Relaxed structures from a DFT study of these cases:
- an O vacancy with 2 N in place of 2 O beside it near the interface of amorphous Al2O3 on amorphous InGaZnO4
- an O vacancy near the interface of amorphous Al2O3 on amorphous InGaZnO4

They can include metastable forms and reference structures, such as a clean host or a free molecule. Learned potentials proposed many of the starting structures, and made any amorphous part.

A periodic cell (Al52Ga20In20N2O155Zn20, charge +3, net moment 1 μB), relaxed in r2SCAN:
269
Lattice="11 0 0 0 11 0 0 0 25.6374" pbc="T T T"
O 7.559 9.5 0.24
Ga 8.314 3.71 0.332
O 0.319 9.907 0.264
In 2.549 3.906 0.512
O 5.714 7.165 0.706
Zn 6.969 0.28 0.77
Zn 3.567 0.558 0.753
Ga 5.783 5.272 1.041
In 9.415 9.129 1.028
O 8.946 5.316 1.114
In 3.584 7.492 1.104
O 5.905 3.216 1.187
In 10.934 6.138 1.16
O 1.41 7.694 1.183
O 3.891 5.289 1.423
O 9.111 2.638 1.628
O 3.127 2.222 1.73
Zn 0.017 2.891 1.659
O 3.367 9.816 1.662
O 0.427 0.965 1.752
Zn 1.48 9.614 1.889
O 0.936 4.497 2.178
O 8.784 10.633 2.448
O 5.893 0.406 2.461
O 9.643 7.596 2.486
Ga 5.879 2.248 2.695
O 6.321 5.429 2.89
Zn 8.459 5.869 2.94
Ga 10.37 0.295 3.082
O 4.194 7.579 3.114
Zn 4.365 4.808 3.33
Ga 2.916 2.067 3.54
Zn 8.956 2.878 3.532
O 0.401 9.733 3.545
In 4.271 9.833 3.56
O 0.874 6.702 3.891
O 7.211 2.284 3.978
O 4.646 2.893 3.97
Ga 10.603 8.043 4.003
O 9.758 4.551 4.125
Ga 0.946 4.815 4.062
In 7.327 10.884 4.115
In 6.007 7.156 4.212
O 2.991 0.402 4.268
O 1.563 2.987 4.345
Zn 2.72 7.115 4.276
O 6.069 9.227 4.332
O 10.096 1.41 4.516
O 3.001 5.206 4.61
O 7.995 6.75 4.778
O 2.963 8.826 5.13
Zn 1.637 10.227 5.064
O 8.713 9.984 5.427
Ga 5.89 2.536 5.595
Zn 0.276 2.691 5.737
O 6.358 0.76 5.821
In 8.612 4.899 5.85
O 10.533 8.09 5.835
O 0.768 4.856 6.087
O 5.096 6.734 6.085
In 2.794 4.11 6.435
In 9.724 0.452 6.464
Zn 0.579 6.655 6.495
In 8.509 8.161 6.527
O 4.198 2.452 6.61
N 6.9 3.86 6.592
O 0.76 10.737 6.711
In 3.973 8.262 6.903
O 9.786 2.636 7.008
Zn 2.855 0.957 7.076
O 1.577 2.505 7.252
Zn 5.72 5.316 7.278
O 4.095 10.358 7.323
N 8.896 6.216 7.49
O 1.787 7.752 7.566
In 6.281 10.827 7.646
O 6.918 8.806 7.732
Ga 0.795 9.327 7.914
O 8.351 0.48 8.05
O 4.011 4.603 8.126
In 7.905 2.64 8.158
Ga 4.375 2.717 8.578
O 10.092 9.085 8.639
O 6.025 1.856 8.687
In 0.109 3.062 8.771
O 4.241 8.228 9.026
O 3.331 1.139 9.115
Zn 8.262 5.531 9.218
O 6.184 5.925 9.172
Ga 3.85 10.159 9.244
O 1.947 9.745 9.362
O 10.893 1.136 9.517
Zn 2.245 7.597 9.537
O 9.081 3.746 9.555
In 6.342 8.132 9.643
O 5.667 10.333 9.79
In 9.31 10.907 9.896
Zn 1.617 0.563 10.038
O 1.501 3.884 10.081
Ga 4.689 5.269 10.154
Ga 9.976 7.943 10.159
O 0.468 6.929 10.323
O 8.274 7.184 10.334
O 4.463 3.418 10.383
Zn 6.067 1.186 10.551
O 7.982 1.27 10.683
O 3.209 6.384 10.687
Ga 2.82 3.025 11.191
O 9.808 9.419 11.3
In 1.249 5.425 11.588
O 2.123 1.413 11.662
In 8.972 2.716 11.706
O 3.399 9.341 11.77
O 5.449 5.912 11.866
Ga 4.246 7.496 11.908
Zn 7.502 6.334 12.036
O 5.909 8.473 11.972
O 5.152 1.217 12.225
O 10.686 3.778 12.277
O 8.198 4.587 12.402
Zn 5 10.316 12.394
O 2.774 4.259 12.537
O 10.134 1.145 12.766
Ga 0.958 1.213 13.045
Ga 9.802 8.966 13.077
Zn 4.356 4.925 13.346
O 8.316 7.771 13.257
Ga 2.304 9.099 13.272
O 3.282 7.32 13.444
O 0.556 8.274 13.375
Ga 5.897 2.052 13.64
O 0.49 5.618 13.573
O 7.767 2.203 13.682
Ga 6.701 8.47 13.777
O 5.88 3.873 13.931
O 1.546 10.722 13.895
Al 0.029 4.022 14.146
Al 7.747 4.077 14.053
O 6.249 10.217 14.061
O 0.998 2.549 14.263
Al 0.639 6.986 14.603
O 9.507 9.973 14.565
In 9.297 1.101 14.771
O 9.397 3.777 14.872
O 7.477 5.594 15.031
O 3.137 9.22 15.054
O 5.752 7.621 15.224
O 5.334 1.487 15.348
O 4.144 5.7 15.311
Al 3.665 7.506 15.277
O 10.221 7.247 15.595
Al 1.975 10.421 15.636
O 1.985 6.769 15.672
Al 6.186 10.96 15.661
O 3.077 3.407 15.818
Al 5.837 5.721 15.815
Al 1.417 2.524 16.039
O 0.664 4.286 16.003
Al 2.471 5.058 16.047
Al 8.656 6.509 16.04
Al 9.845 8.993 16.01
O 7.831 0.355 16.206
O 2.25 0.998 16.278
Al 4.61 2.782 16.392
O 8.212 8.268 16.359
O 0.478 9.666 16.363
O 10.55 1.891 16.455
Al 9.798 3.571 16.686
O 5.763 4.122 16.748
O 5.552 9.774 16.799
Al 6.538 8.243 16.933
O 8.957 5.175 17.207
O 8.089 2.835 17.269
O 3.965 7.676 17.267
O 6.676 6.404 17.37
Al 7.286 4.36 17.618
O 2.74 10.165 17.676
Al 7.916 1.167 17.777
O 2.485 5.23 17.826
Al 4.207 9.319 17.842
O 4.317 1.945 17.904
O 1.55 2.586 18.038
Al 2.655 1.067 18.116
Al 0.992 9.594 18.071
Al 2.749 6.889 18.302
O 10.348 3.532 18.498
O 1.369 7.94 18.546
Al 10.91 1.791 18.636
O 10.206 9.102 18.591
O 6.508 0.552 18.657
Al 1.18 4.288 18.659
O 6.773 8.515 18.721
O 0.893 0.208 18.838
O 9.345 0.822 18.759
O 0.151 5.731 19.052
Al 7.221 6.802 19.157
Al 10.702 7.443 19.219
O 7.482 4.76 19.338
Al 9.452 5.024 19.255
O 8.974 6.835 19.383
Al 5.137 1.546 19.453
O 4.568 9.363 19.638
Al 9.493 10.318 19.674
Al 6.406 9.988 19.791
O 3.352 0.928 19.872
O 3.485 6.752 19.907
O 1.939 4.198 20.332
O 5.964 6.404 20.361
O 0.463 1.922 20.457
O 5.979 2.826 20.471
O 8.01 10.192 20.539
Al 1.004 0.209 20.723
Al 4.857 7.783 20.739
Al 6.153 4.64 20.793
O 5.574 0.375 20.878
O 2.133 9.789 20.875
Al 3.814 10.549 20.938
O 9.735 4.632 20.987
Al 2.977 5.471 20.982
O 0.142 7.506 21.023
O 10.494 10.326 21.093
Al 1.359 2.973 21.487
O 6.198 8.795 21.479
O 4.367 4.608 21.668
Al 6.572 1.657 21.838
Al 0.001 5.664 21.844
Al 1.754 8.276 21.833
O 1.728 6.339 21.982
O 3.62 8.151 22.05
Al 7.597 9.617 22.159
O 8.247 2.302 22.265
O 7.173 4.847 22.312
Al 8.801 4.105 22.406
O 1.025 0.484 22.547
O 2.736 2.443 22.524
O 0.539 4.013 22.643
O 3.898 10.912 22.777
Al 10.632 10.254 22.894
O 6.987 0.094 23.041
Al 4.158 3.395 22.956
O 9.085 9.071 22.994
O 9.79 5.953 23.103
O 5.614 2.406 23.16
Al 2.504 0.843 23.335
O 0.809 8.875 23.297
Al 6.601 5.758 23.727
O 5.028 6.393 23.693
Al 4.173 7.873 23.68
Al 9.281 7.464 23.789
Al 5.361 10.805 23.798
Al 8.697 1.671 23.885
O 10.021 0.513 24.208
O 9.342 3.513 24.183
O 7.585 7.172 24.223
Al 0.12 3.929 24.331
O 5.356 9.097 24.295
O 4.072 3.486 24.731
O 2.833 7.993 24.793
O 2.19 0.536 25.002
Al 1.06 8.386 25.048
Al 5.719 2.612 25.052
O 6.74 4.598 25.096
O 7.524 1.945 25.202
O 1.009 5.158 25.209
O 10.291 7.669 25.236
Al 6.564 8.217 25.248
O 5.211 0.795 25.281
O 0.627 2.581 25.354
Al 0.48 0.74 25.529

A periodic cell (Al52Ga20In20N2O155Zn20, charge +3, net moment 1 μB), relaxed in r2SCAN:
269
Lattice="11 0 0 0 11 0 0 0 25.6374" pbc="T T T"
O 7.549 9.488 0.247
Ga 8.321 3.713 0.293
O 0.29 9.904 0.268
In 2.548 3.899 0.487
Zn 6.951 0.273 0.716
Zn 3.554 0.531 0.714
O 5.701 7.176 0.701
Ga 5.785 5.291 1.018
O 8.957 5.306 1.084
In 3.571 7.505 1.097
In 9.393 9.098 1.052
O 5.891 3.232 1.174
In 10.935 6.132 1.177
O 1.391 7.696 1.165
O 3.893 5.291 1.417
O 9.093 2.628 1.604
O 3.137 2.211 1.698
Zn 10.996 2.881 1.651
O 3.343 9.807 1.655
O 0.431 0.959 1.764
Zn 1.453 9.611 1.885
O 0.931 4.469 2.191
O 5.853 0.376 2.418
O 8.782 10.643 2.443
Ga 5.831 2.216 2.643
O 9.557 7.567 2.551
O 6.346 5.469 2.892
Zn 8.432 5.804 2.93
Ga 10.361 0.299 3.092
O 4.188 7.598 3.116
Zn 4.385 4.799 3.296
Ga 2.88 2.043 3.495
Zn 8.884 2.873 3.492
In 4.269 9.828 3.543
O 0.368 9.715 3.555
O 0.902 6.717 3.75
O 7.158 2.22 3.942
O 4.618 2.874 3.936
Ga 1.109 4.865 4.031
Ga 10.616 7.994 4.019
O 9.539 4.565 4.123
In 7.311 10.913 4.068
O 2.978 0.389 4.232
In 5.97 7.166 4.243
Zn 2.705 7.15 4.294
O 6.08 9.24 4.339
O 1.62 3 4.381
O 10.11 1.46 4.512
O 3.032 5.231 4.575
O 7.877 6.744 5.035
Zn 1.609 10.253 5.044
O 2.923 8.852 5.135
O 8.726 10.081 5.388
Ga 5.768 2.47 5.543
Zn 0.176 2.816 5.693
O 6.35 0.752 5.826
O 10.44 7.996 5.843
In 8.602 4.849 5.947
O 0.752 4.868 5.971
O 4.979 6.804 6.088
N 6.64 4.028 6.333
In 2.739 4.077 6.378
In 8.445 8.278 6.42
In 9.732 0.514 6.468
O 4.121 2.399 6.585
O 0.741 10.713 6.717
Zn 0.199 6.494 6.894
In 3.831 8.277 6.938
O 9.609 2.692 6.994
Zn 2.773 0.948 7.097
O 1.459 2.504 7.217
Zn 5.576 5.407 7.267
O 4.068 10.369 7.332
N 9.38 5.967 7.588
O 1.694 7.685 7.614
In 6.271 10.804 7.626
O 6.963 8.773 7.752
Ga 0.774 9.302 7.93
O 8.384 0.349 8.092
O 3.936 4.584 8.055
In 8.093 2.429 8.537
Ga 4.366 2.76 8.532
O 6.083 1.976 8.583
O 10.102 9.071 8.703
In 0.155 3.141 8.794
O 4.251 8.271 9.041
O 3.339 1.188 9.102
O 6.184 5.905 9.137
Zn 8.271 5.594 9.172
O 1.943 9.781 9.348
Ga 3.845 10.184 9.259
O 10.858 1.18 9.468
O 9.199 3.871 9.564
Zn 2.233 7.55 9.565
In 6.337 8.147 9.675
O 5.691 10.418 9.736
Zn 1.596 0.6 10.005
O 1.607 3.937 10.01
In 9.36 10.88 9.982
Ga 4.755 5.272 10.246
Ga 9.988 7.923 10.21
O 8.264 7.192 10.328
O 4.517 3.417 10.354
O 0.482 6.922 10.393
Zn 6.058 1.261 10.522
O 8.038 1.454 10.556
O 3.272 6.393 10.682
Ga 2.849 3.037 11.164
O 9.79 9.397 11.359
O 2.108 1.438 11.626
In 1.173 5.344 11.627
In 9.09 2.759 11.813
O 3.407 9.363 11.76
O 5.487 5.936 11.906
Ga 4.252 7.514 11.912
O 5.919 8.504 11.937
Zn 7.547 6.33 12.068
O 5.191 1.225 12.206
O 10.84 3.716 12.255
O 8.129 4.559 12.395
Zn 4.986 10.332 12.427
O 2.818 4.265 12.506
O 10.105 1.044 12.758
Ga 0.933 1.247 13.014
Ga 9.818 8.985 13.164
O 8.322 7.782 13.269
Ga 2.304 9.105 13.269
Zn 4.351 4.934 13.386
O 3.295 7.345 13.448
O 0.561 8.282 13.409
Ga 5.909 2.051 13.648
O 0.542 5.625 13.639
O 7.779 2.189 13.693
Ga 6.704 8.473 13.784
O 1.566 10.75 13.852
O 5.871 3.862 13.954
Al 0.035 4.005 14.084
Al 7.736 4.077 14.06
O 6.243 10.22 14.054
O 0.975 2.516 14.297
Al 0.643 7.002 14.652
O 9.512 9.958 14.666
In 9.307 1.081 14.802
O 9.407 3.78 14.847
O 7.473 5.601 15.026
O 3.152 9.245 15.044
O 5.743 7.627 15.214
O 5.316 1.479 15.338
O 4.142 5.709 15.309
Al 3.671 7.525 15.288
Al 1.981 10.451 15.592
O 2 6.793 15.706
O 10.232 7.259 15.653
Al 6.176 10.96 15.664
O 3.073 3.417 15.808
Al 5.833 5.719 15.821
O 0.66 4.277 16.038
Al 8.656 6.514 16.04
Al 1.416 2.526 16.053
Al 2.459 5.065 16.055
O 7.811 0.361 16.212
Al 9.858 8.996 16.154
O 2.263 1.004 16.28
O 0.533 9.668 16.343
Al 4.602 2.783 16.388
O 8.192 8.258 16.363
O 10.545 1.886 16.472
Al 9.816 3.584 16.671
O 5.761 4.117 16.742
O 5.549 9.771 16.793
Al 6.526 8.237 16.935
O 8.944 5.171 17.196
O 8.087 2.835 17.257
O 3.97 7.685 17.276
O 6.652 6.401 17.37
Al 7.283 4.353 17.614
O 2.769 10.189 17.704
Al 7.9 1.175 17.779
O 2.501 5.231 17.833
O 4.318 1.954 17.905
Al 4.22 9.323 17.856
O 1.552 2.583 18.043
Al 1.037 9.608 18.046
Al 2.664 1.072 18.119
Al 2.745 6.894 18.308
O 10.343 3.534 18.496
O 10.167 9.104 18.458
Al 10.899 1.791 18.624
Al 1.174 4.295 18.64
O 1.371 7.962 18.553
O 6.495 0.549 18.655
O 9.331 0.822 18.748
O 6.754 8.513 18.72
O 0.875 0.202 18.827
O 0.139 5.749 18.971
Al 9.451 5.039 19.231
Al 7.208 6.8 19.151
Al 10.694 7.456 19.21
O 7.477 4.765 19.331
O 8.961 6.849 19.348
Al 5.13 1.544 19.456
O 4.568 9.364 19.647
Al 9.489 10.301 19.627
Al 6.399 9.988 19.793
O 3.352 0.929 19.876
O 3.47 6.755 19.921
O 1.905 4.224 20.332
O 0.452 1.914 20.447
O 5.956 6.406 20.361
O 5.984 2.827 20.459
O 8.014 10.177 20.516
Al 0.99 0.198 20.706
Al 4.851 7.784 20.744
Al 6.153 4.64 20.785
O 5.576 0.375 20.883
O 2.118 9.78 20.864
Al 3.796 10.536 20.937
O 9.752 4.679 20.963
Al 2.966 5.475 21.009
O 0.125 7.492 20.983
O 10.485 10.3 21.052
Al 1.325 2.986 21.475
O 6.199 8.796 21.483
O 4.37 4.597 21.656
Al 6.581 1.669 21.821
Al 0.024 5.723 21.828
Al 1.72 8.229 21.795
O 3.614 8.179 22.039
O 1.774 6.31 22.057
Al 7.602 9.62 22.144
O 8.254 2.322 22.248
O 7.183 4.853 22.3
Al 8.834 4.14 22.39
O 1.001 0.464 22.532
O 2.705 2.446 22.517
O 0.491 4.001 22.638
O 3.883 10.924 22.768
Al 4.143 3.381 22.933
Al 10.62 10.233 22.866
O 7.001 0.104 23.032
O 9.077 9.072 22.991
O 5.607 2.402 23.143
O 9.792 5.952 23.1
Al 2.476 0.838 23.316
O 0.785 8.851 23.283
Al 6.595 5.764 23.704
O 5.027 6.415 23.688
Al 4.156 7.889 23.666
Al 9.278 7.464 23.785
Al 5.358 10.818 23.767
Al 8.687 1.668 23.861
O 10.009 0.512 24.195
O 9.332 3.515 24.186
O 7.58 7.173 24.215
Al 0.11 3.929 24.328
O 5.346 9.114 24.284
O 4.067 3.489 24.71
O 2.826 8.011 24.793
O 2.163 0.528 24.986
Al 5.714 2.624 25.029
Al 1.043 8.386 25.035
O 6.729 4.604 25.081
O 7.51 1.949 25.183
O 1.005 5.147 25.222
Al 6.551 8.219 25.227
O 5.202 0.801 25.26
O 10.27 7.663 25.25
O 0.611 2.576 25.357
Al 0.454 0.732 25.518

A periodic cell (Al52Ga20In20N2O155Zn20, charge +3, net moment 1 μB), relaxed in r2SCAN:
269
Lattice="11 0 0 0 11 0 0 0 25.6374" pbc="T T T"
O 0.243 9.897 0.239
Ga 8.296 3.649 0.316
In 2.474 3.839 0.297
O 7.441 9.494 0.301
Zn 3.477 0.497 0.605
Zn 6.823 0.297 0.744
O 5.622 7.183 0.698
In 9.345 9.099 0.933
Ga 5.702 5.268 0.964
In 3.497 7.488 1.02
O 8.886 5.256 1.124
In 10.824 6.156 1.098
O 5.745 3.127 1.213
O 3.771 5.278 1.233
O 1.329 7.688 1.18
O 2.94 2.148 1.542
O 0.395 0.945 1.719
O 9.124 2.593 1.657
Zn 0.044 2.93 1.7
O 3.297 9.854 1.655
Zn 1.4 9.593 1.854
O 0.897 4.697 2.263
O 9.555 7.584 2.469
O 8.798 10.554 2.458
O 5.883 0.405 2.611
O 6.266 5.391 2.75
Ga 5.603 2.283 2.806
Zn 8.294 5.811 2.912
Zn 3.947 4.713 3.032
Ga 10.355 0.342 3.061
O 3.953 7.578 3.056
Ga 2.603 1.898 3.315
Zn 8.769 2.73 3.508
In 4.253 9.712 3.515
O 0.355 9.776 3.547
O 4.117 2.941 3.803
O 1.048 2.663 3.934
O 6.938 2.65 4.035
Ga 10.262 8.268 4.034
In 7.35 10.505 3.958
O 9.677 4.399 4.068
Ga 0.554 4.543 4.064
In 5.642 6.766 4.21
O 2.992 0.345 4.285
Zn 2.482 7.092 4.29
O 6.054 8.95 4.342
O 9.822 1.202 4.613
O 0.549 7.081 4.605
O 3.735 5.559 4.734
O 7.822 6.399 4.803
Zn 1.637 10.099 5.058
O 3.057 8.784 5.193
O 8.993 9.167 5.183
O 1.263 4.784 5.747
O 7.217 0.559 5.82
Zn 0.404 2.244 5.781
Ga 6.5 2.419 5.814
In 3.227 3.869 5.992
In 8.896 4.649 5.97
In 7.647 7.824 6.312
Zn 3.437 0.809 6.401
O 4.786 2.226 6.412
O 5.596 6.936 6.378
In 9.461 10.961 6.353
O 0.493 10.426 6.545
O 2.106 2.169 6.614
Zn 0.791 6.52 6.575
N 7.238 3.809 6.883
O 10.112 2.967 7.05
In 4.039 8.244 6.967
N 9.951 6.107 7.074
O 4.44 10.358 7.216
Zn 5.884 5.211 7.418
O 1.864 7.791 7.593
O 4.148 4.396 7.789
O 9.028 6.793 7.789
In 6.496 10.909 7.792
O 7.141 8.937 7.918
Ga 0.888 9.382 8.014
O 8.61 0.484 8.134
In 8.217 2.594 8.448
Ga 4.538 2.694 8.506
O 6.212 1.863 8.703
In 0.207 3.364 8.828
O 10.286 9.275 8.88
O 3.541 1.193 9.041
O 4.34 8.356 9.04
Ga 3.999 10.297 9.171
O 6.242 5.961 9.279
O 2.12 9.906 9.293
O 0.048 1.379 9.449
Zn 8.224 5.613 9.474
O 9.27 4.037 9.572
Zn 2.359 7.671 9.621
In 6.411 8.252 9.809
Zn 1.793 0.787 9.854
O 1.74 4.068 9.924
O 5.787 10.421 9.858
In 9.617 0.067 10.114
O 4.584 3.495 10.303
Ga 10.055 8.039 10.268
Ga 4.881 5.315 10.441
O 0.58 7.042 10.412
O 8.335 7.283 10.444
O 8.196 1.586 10.518
Zn 6.253 1.277 10.62
O 3.39 6.465 10.697
Ga 2.926 3.12 11.131
O 9.799 9.48 11.447
O 2.201 1.517 11.584
In 1.227 5.436 11.65
In 9.176 2.886 11.82
O 3.423 9.367 11.807
Ga 4.285 7.559 12.007
O 5.947 8.544 12.001
O 5.539 5.991 12.071
O 5.249 1.274 12.212
O 10.957 3.781 12.212
Zn 7.609 6.416 12.217
O 8.121 4.608 12.387
Zn 4.975 10.389 12.429
O 2.884 4.347 12.464
O 10.155 1.1 12.685
Ga 0.988 1.323 12.955
Ga 9.843 9.053 13.236
Ga 2.301 9.135 13.29
O 8.345 7.858 13.362
Zn 4.353 4.952 13.481
O 3.266 7.357 13.492
O 0.568 8.324 13.46
Ga 5.944 2.071 13.682
O 7.814 2.225 13.692
O 0.594 5.682 13.67
Ga 6.717 8.543 13.848
O 1.586 10.812 13.818
O 5.886 3.875 13.992
Al 0.072 4.053 14.052
Al 7.743 4.116 14.055
O 6.231 10.284 14.071
O 0.99 2.552 14.283
Al 0.646 7.047 14.708
O 9.537 10.023 14.733
In 9.328 1.123 14.788
O 9.434 3.837 14.814
O 7.471 5.649 15.017
O 3.153 9.29 15.056
O 5.729 7.672 15.232
O 4.141 5.75 15.345
Al 3.661 7.565 15.324
O 5.309 1.516 15.358
Al 1.976 10.506 15.564
Al 6.165 0.001 15.688
O 10.229 7.306 15.698
O 3.075 3.459 15.794
Al 5.838 5.761 15.836
O 2 6.835 15.766
Al 1.417 2.562 16.043
O 0.668 4.308 16.046
Al 8.646 6.565 16.049
Al 2.455 5.1 16.082
O 7.801 0.398 16.207
Al 9.861 9.043 16.246
O 2.271 1.044 16.273
O 0.566 9.697 16.33
O 10.547 1.921 16.448
Al 4.599 2.829 16.392
O 8.171 8.308 16.358
Al 9.825 3.626 16.65
O 5.757 4.158 16.752
O 5.539 9.806 16.807
Al 6.515 8.274 16.946
O 8.082 2.862 17.231
O 8.926 5.194 17.179
O 3.963 7.716 17.299
O 6.649 6.443 17.369
Al 7.282 4.371 17.613
O 2.781 10.242 17.723
Al 7.885 1.211 17.765
O 4.306 2.004 17.91
O 2.521 5.244 17.853
Al 4.211 9.354 17.863
O 1.544 2.612 18.037
Al 1.062 9.639 18.029
Al 2.66 1.111 18.114
Al 2.727 6.915 18.324
O 10.138 9.13 18.375
O 10.326 3.553 18.478
Al 10.883 1.819 18.602
Al 1.155 4.333 18.63
O 1.372 8.009 18.572
O 6.479 0.587 18.654
O 9.314 0.843 18.725
O 6.733 8.545 18.729
O 0.853 0.223 18.808
O 0.124 5.786 18.877
Al 7.201 6.828 19.147
Al 9.457 5.088 19.184
Al 10.694 7.476 19.229
O 7.455 4.792 19.325
O 8.944 6.884 19.311
Al 5.112 1.572 19.453
Al 9.464 10.31 19.58
O 4.556 9.39 19.655
Al 6.379 10.024 19.783
O 3.355 0.951 19.874
O 3.446 6.77 19.942
O 1.858 4.262 20.345
O 0.422 1.928 20.419
O 5.952 6.441 20.368
O 5.967 2.857 20.454
O 7.996 10.194 20.494
Al 0.943 0.211 20.678
Al 4.83 7.806 20.738
Al 6.15 4.674 20.77
O 5.582 0.4 20.896
O 9.745 4.739 20.918
O 2.079 9.802 20.857
Al 3.755 10.537 20.923
O 0.089 7.513 20.973
O 10.44 10.319 21.016
Al 2.932 5.498 21.05
Al 1.262 3.009 21.455
O 6.173 8.827 21.507
O 4.369 4.609 21.649
Al 1.655 8.187 21.74
Al 6.583 1.709 21.78
Al 0.025 5.809 21.77
O 3.585 8.213 22.015
O 1.784 6.283 22.148
Al 7.592 9.642 22.118
O 8.245 2.346 22.231
O 7.175 4.859 22.304
Al 8.864 4.176 22.364
O 0.935 0.485 22.505
O 2.66 2.457 22.484
O 0.363 3.942 22.627
Al 10.589 10.226 22.816
O 3.856 10.946 22.751
Al 4.137 3.346 22.864
O 9.04 9.069 22.984
O 7.047 0.135 23.059
O 5.593 2.358 23.137
O 9.77 5.924 23.088
Al 2.424 0.84 23.256
O 0.749 8.867 23.258
Al 4.113 7.913 23.633
Al 6.561 5.742 23.709
O 5.011 6.451 23.718
Al 9.234 7.445 23.725
Al 5.351 10.842 23.717
Al 8.579 1.608 23.831
O 9.952 0.506 24.19
O 9.246 3.513 24.226
Al 0.003 3.932 24.307
O 7.557 7.149 24.25
O 5.308 9.138 24.261
O 4.042 3.463 24.641
O 2.775 8.043 24.769
O 2.08 0.524 24.918
Al 5.668 2.618 25.042
Al 0.997 8.4 24.983
O 6.646 4.548 25.093
O 7.468 1.934 25.226
O 0.917 5.136 25.209
O 10.232 7.654 25.195
Al 6.481 8.209 25.21
O 5.167 0.777 25.256
O 0.55 2.601 25.37
Al 0.384 0.741 25.468
